Relaxed structures: La3AgO6

The amount of Se in La3AgO6 was varied, by putting it in place of one O atom (next to 4 La) in cells of 20 and 10 atoms. In each cell the atoms and the lattice relaxed.

La3AgO6 (P2/m), relaxed in LDA (our DFT code):
{"group": "P2/m", "cell": {"a": 3.921, "b": 5.654, "c": 6.825, "beta": 104.48}, "sites": [["Ag", "1a", 0, 0, 0], ["La", "1c", 0, 0, 0.5], ["La", "2n", 0.3856, 0.5, 0.2233], ["O", "2l", 0.5, 0.2528, 0.5], ["O", "4o", 0.1408, 0.2494, 0.8342]]}

La3AgO6 (P2/m), relaxed in mBEEF (VASP):
{"group": "P2/m", "cell": {"a": 3.941, "b": 5.749, "c": 7.057, "beta": 102.98}, "sites": [["Ag", "1a", 0, 0, 0], ["La", "1c", 0, 0, 0.5], ["La", "2n", 0.3906, 0.5, 0.2317], ["O", "2l", 0.5, 0.256, 0.5], ["O", "4o", 0.1259, 0.2471, 0.8284]]}

Se substituting for O (next to 4 La) in La3AgO6 (P2/m), 8.33% Se, relaxed in r2SCAN (our DFT code):
20
Lattice="-4.1549 5.8615 0.1199 -4.078 -5.9163 -0.0511 2.3931 -0.0844 6.8918" pbc="T T T"
Ag -4.116 -0.131 0.033
Ag -4.154 5.781 0.119
O -5.04 -1.681 0.947
O -0.769 -1.538 1.115
O -4.991 1.332 1.197
O -0.797 1.397 1.17
La -2.86 -3.147 1.258
La -2.989 2.992 1.693
O -2.892 -4.402 3.417
La -0.692 0.195 3.418
Se -2.911 -1.477 3.46
O -2.931 1.639 3.505
O -2.95 4.497 3.547
La -5.151 0.164 3.55
La -2.89 2.94 5.356
La -2.94 -3.211 5.612
O -5.051 -1.634 5.801
O -5.061 1.301 5.832
O -0.866 1.292 5.804
O -0.778 -1.726 5.966

Se substituting for O (next to 4 La) in La3AgO6 (P2/m), 8.33% Se, relaxed in PBEsol (VASP):
20
Lattice="-4.1138 5.8107 0.1169 -4.0375 -5.8649 -0.0525 2.3724 -0.0834 6.8143" pbc="T T T"
Ag -4.075 -0.13 0.031
Ag -4.113 5.734 0.116
O -4.987 -1.673 0.947
O -0.776 -1.526 1.115
La -2.827 -3.123 1.238
O -4.94 1.325 1.184
O -0.802 1.396 1.158
La -2.954 2.967 1.668
O -2.861 -4.358 3.377
Se -2.88 -1.468 3.419
La -0.689 0.193 3.378
La -5.093 0.162 3.508
O -2.9 1.61 3.464
O -2.919 4.457 3.505
La -2.864 2.915 5.298
La -2.912 -3.186 5.551
O -4.983 -1.62 5.72
O -0.857 1.285 5.734
O -4.995 1.302 5.762
O -0.77 -1.717 5.884

Se substituting for O (next to 4 La) in La3AgO6 (P2/m), 8.33% Se, relaxed in LDA (our DFT code):
20
Lattice="-4.0925 5.7503 0.1189 -4.017 -5.8043 -0.0488 2.3547 -0.082 6.7128" pbc="T T T"
Ag -4.054 -0.122 0.034
Ag -4.092 5.677 0.118
O -4.958 -1.635 0.953
O -0.779 -1.511 1.089
O -0.808 1.382 1.134
La -2.811 -3.088 1.219
O -4.915 1.317 1.16
La -2.934 2.926 1.63
O -2.85 -4.313 3.33
La -0.688 0.178 3.341
Se -2.868 -1.446 3.371
La -5.07 0.148 3.448
O -2.888 1.577 3.415
O -2.907 4.402 3.456
La -2.859 2.874 5.239
La -2.904 -3.151 5.475
O -4.956 -1.605 5.651
O -4.966 1.289 5.689
O -0.858 1.278 5.662
O -0.776 -1.678 5.784

Se substituting for O (next to 4 La) in La3AgO6 (P2/m), 8.33% Se, relaxed in mBEEF (VASP):
20
Lattice="-4.113 5.869 0.1021 -4.036 -5.9228 -0.069 2.4 -0.0866 7.0507" pbc="T T T"
Ag -4.074 -0.142 0.015
Ag -4.112 5.789 0.101
O -5.014 -1.714 0.889
O -0.688 -1.506 1.191
O -4.943 1.32 1.195
O -0.709 1.375 1.226
La -2.801 -3.155 1.277
La -2.945 3.024 1.768
La -0.659 0.207 3.424
O -2.846 -4.422 3.479
Se -2.865 -1.514 3.521
O -2.886 1.685 3.567
O -2.904 4.512 3.608
La -5.093 0.174 3.668
La -2.844 2.972 5.405
La -2.907 -3.22 5.717
O -5.041 -1.602 5.85
O -5.058 1.279 5.898
O -0.824 1.278 5.928
O -0.713 -1.762 6.146

Se substituting for O (next to 4 La) in La3AgO6 (P2/m), 8.33% Se, relaxed in HSE06 (VASP):
20
Lattice="-4.1259 5.8487 0.1133 -4.0491 -5.9029 -0.0573 2.3873 -0.085 6.933" pbc="T T T"
Ag -4.087 -0.138 0.026
Ag -4.125 5.767 0.112
O -5.004 -1.689 0.921
O -0.742 -1.526 1.121
O -4.946 1.314 1.202
O -0.764 1.377 1.183
La -2.832 -3.138 1.265
La -2.964 2.998 1.715
O -2.866 -4.384 3.432
La -0.685 0.211 3.419
Se -2.885 -1.485 3.474
O -2.905 1.646 3.519
La -5.106 0.179 3.578
O -2.924 4.493 3.561
La -2.864 2.945 5.362
La -2.915 -3.201 5.634
O -5.026 -1.623 5.824
O -5.042 1.282 5.847
O -0.86 1.274 5.826
O -0.763 -1.735 6.02

Se substituting for O (next to 4 La) in La3AgO6 (P2/m), 16.7% Se, relaxed in r2SCAN (our DFT code):
10
Lattice="4.1461 0.0277 -0.0445 -0.0397 6.0747 0.0882 -1.7519 -0.1154 7.1647" pbc="T T T"
Ag -0.038 5.866 0.085
O 3.234 4.257 0.92
O 3.32 1.399 1.127
La 1.122 2.947 1.425
La -0.88 0.617 3.592
O 1.185 1.793 3.587
Se 1.166 4.752 3.63
La 1.234 2.884 5.781
O -0.944 1.3 6.034
O -0.895 4.151 6.324

Se substituting for O (next to 4 La) in La3AgO6 (P2/m), 16.7% Se, relaxed in PBEsol (VASP):
10
Lattice="4.1014 0.0274 -0.0429 -0.0393 6.0091 0.0872 -1.7306 -0.1147 7.1258" pbc="T T T"
Ag -0.038 5.804 0.084
O 3.194 4.188 0.924
O 3.28 1.396 1.133
La 1.114 2.913 1.397
La -0.87 0.625 3.573
O 1.173 1.784 3.568
Se 1.154 4.696 3.61
La 1.218 2.85 5.77
O -0.927 1.298 5.99
O -0.878 4.084 6.281

Se substituting for O (next to 4 La) in La3AgO6 (P2/m), 16.7% Se, relaxed in LDA (our DFT code):
10
Lattice="4.0747 0.0273 -0.0435 -0.0389 5.9469 0.0863 -1.7215 -0.1132 7.0266" pbc="T T T"
Ag -0.038 5.751 0.083
O 3.175 4.168 0.913
O 3.252 1.378 1.096
La 1.12 2.879 1.378
La -0.865 0.602 3.523
O 1.165 1.751 3.518
Se 1.146 4.643 3.56
La 1.195 2.817 5.689
O -0.917 1.281 5.927
O -0.876 4.065 6.191

Se substituting for O (next to 4 La) in La3AgO6 (P2/m), 16.7% Se, relaxed in mBEEF (VASP):
10
Lattice="4.1255 0.0275 -0.0346 -0.0398 6.0861 0.0883 -1.7256 -0.1159 7.2112" pbc="T T T"
Ag -0.038 5.869 0.085
O 3.231 4.258 0.935
O 3.356 1.365 1.167
La 1.097 2.978 1.469
La -0.867 0.63 3.616
O 1.188 1.812 3.615
Se 1.168 4.772 3.658
La 1.264 2.916 5.795
O -0.974 1.266 6.049
O -0.887 4.152 6.365

Se substituting for O (next to 4 La) in La3AgO6 (P2/m), 16.7% Se, relaxed in HSE06 (VASP):
10
Lattice="4.1394 0.0277 -0.0428 -0.0395 6.0497 0.0878 -1.7463 -0.1151 7.1445" pbc="T T T"
Ag -0.038 5.839 0.085
O 3.239 4.257 0.909
O 3.334 1.374 1.13
La 1.116 2.939 1.438
La -0.877 0.608 3.582
O 1.185 1.787 3.577
Se 1.165 4.733 3.62
La 1.238 2.878 5.749
O -0.959 1.275 6.012
O -0.902 4.151 6.317
